Relaxed structures from a DFT study of the aqueous cleavage of the Ge-O bond of GeCl3-OGeH3 (a cluster model of GeO2) by acid hydrolysis with H3O⁺; 3 further explicit waters

They can include metastable forms and fragments. Learned potentials proposed many of the starting structures.

The reactants' complex (3 Cl, 2 Ge, 12 H and 5 O atoms, charge +1, singlet), relaxed in B3LYP-D4 in a continuum of water:
22
pbc="F F F"
Cl 1.795 -1.705 3.181
Ge 0.736 -1.929 1.32
Cl -1.348 -1.555 1.665
Cl 0.979 -3.953 0.63
O 1.305 -0.777 0.128
Ge 2.998 -0.589 -0.657
O -3.789 1.092 0.518
O -0.665 -0.424 -1.925
O -1.6 1.649 -0.746
O 0.364 1.825 0.888
H 3.954 -0.309 0.505
H 2.752 0.6 -1.585
H 3.26 -1.917 -1.373
H -3.673 1.098 1.483
H -2.449 1.406 -0.236
H -4.122 0.203 0.313
H -0.256 -0.234 -2.784
H 0.081 -0.62 -1.319
H -1.293 0.827 -1.282
H -0.845 1.805 -0.065
H 0.815 0.983 0.665
H 1.002 2.525 0.676

The products' complex (3 Cl, 2 Ge, 12 H and 5 O atoms, charge +1, singlet), relaxed in B3LYP-D4 in a continuum of water:
22
pbc="F F F"
Cl 2.318 -0.025 2.955
Ge 0.218 0.24 2.617
Cl -0.121 2.119 1.624
Cl -0.791 0.31 4.519
O 0.927 0.163 -1.774
Ge 2.222 1.508 -1.476
O -1.518 0.825 -1.573
O -2.635 -0.698 0.445
O 1.272 -1.962 -0.419
O -0.322 -1.132 1.666
H 1.393 2.786 -1.584
H 3.216 1.282 -2.614
H 2.77 1.204 -0.083
H -1.994 0.645 -2.399
H -0.068 0.437 -1.687
H 0.707 -1.784 0.369
H -3.092 -1.504 0.152
H -1.969 0.283 -0.883
H 0.903 -2.757 -0.835
H 1.068 -0.722 -1.261
H -3.281 -0.223 0.995
H -1.225 -0.996 1.245

An intermediate (3 Cl, 2 Ge, 12 H and 5 O atoms, charge +1, singlet), relaxed in B3LYP-D4 in a continuum of water:
22
pbc="F F F"
Cl 2.268 -0.743 2.412
Ge 0.636 0.586 1.805
Cl 1.642 2.457 2.63
Cl -1.137 0.819 3.072
O 0.578 1.138 0.109
Ge 1.574 2.472 -0.726
O -0.769 -0.139 -1.644
O -2.712 -0.774 -0.01
O 0.674 -2.261 -1.101
O -0.297 -1.166 1.202
H 1.003 3.816 -0.268
H 1.272 2.155 -2.194
H 3.037 2.243 -0.341
H -0.248 -1.002 -1.657
H -0.253 0.422 -0.945
H 0.158 -1.637 0.455
H -3.283 -1.543 -0.175
H -1.636 -0.363 -1.179
H 1.622 -2.204 -1.305
H 0.406 -3.165 -1.336
H -3.302 -0.066 0.298
H -1.234 -1.043 0.897

An intermediate (3 Cl, 2 Ge, 12 H and 5 O atoms, charge +1, singlet), relaxed in B3LYP-D4 in a continuum of water:
22
pbc="F F F"
Cl -1.432 -2.789 -1.25
Ge -0.156 -1.06 -1.643
Cl 1.754 -1.268 -2.679
Cl -1.295 -0.451 -3.505
O -0.528 0.577 -0.863
Ge -0.782 2.301 -1.657
O -0.327 0.873 1.623
O -0.612 -1.774 2.247
O 0.814 -1.53 0.023
O 2.38 0.312 0.923
H 0.251 2.339 -2.777
H -2.244 2.319 -2.092
H -0.457 3.167 -0.441
H -0.536 0.009 2.049
H -0.962 1.521 1.967
H -0.445 0.66 0.188
H -0.141 -2.182 2.992
H -1.484 -2.201 2.222
H 1.497 -0.828 0.323
H 0.246 -1.714 0.83
H 2.796 0.854 0.233
H 1.662 0.865 1.288

An intermediate (3 Cl, 2 Ge, 12 H and 5 O atoms, charge +1, singlet), relaxed in B3LYP-D4 in a continuum of water:
22
pbc="F F F"
Cl 3.987 1.888 0.831
Ge 1.803 1.655 0.181
Cl 1.033 2.922 1.793
Cl 2.124 2.571 -1.781
O -0.093 1.369 -0.366
Ge -0.774 0.613 -1.957
O -0.12 -1.526 1.223
O -1.045 -2.996 -0.647
O -1.701 0.536 1.619
O 1.878 -0.143 0.347
H -1.019 1.814 -2.868
H -2.042 -0.077 -1.455
H 0.326 -0.334 -2.434
H -0.484 -2.114 0.458
H -0.694 1.163 0.403
H -0.809 -0.825 1.441
H -0.873 -2.608 -1.521
H -0.621 -3.869 -0.668
H -1.679 0.949 2.498
H -2.64 0.467 1.378
H 0.687 -1.013 0.873
H 2.753 -0.442 0.651
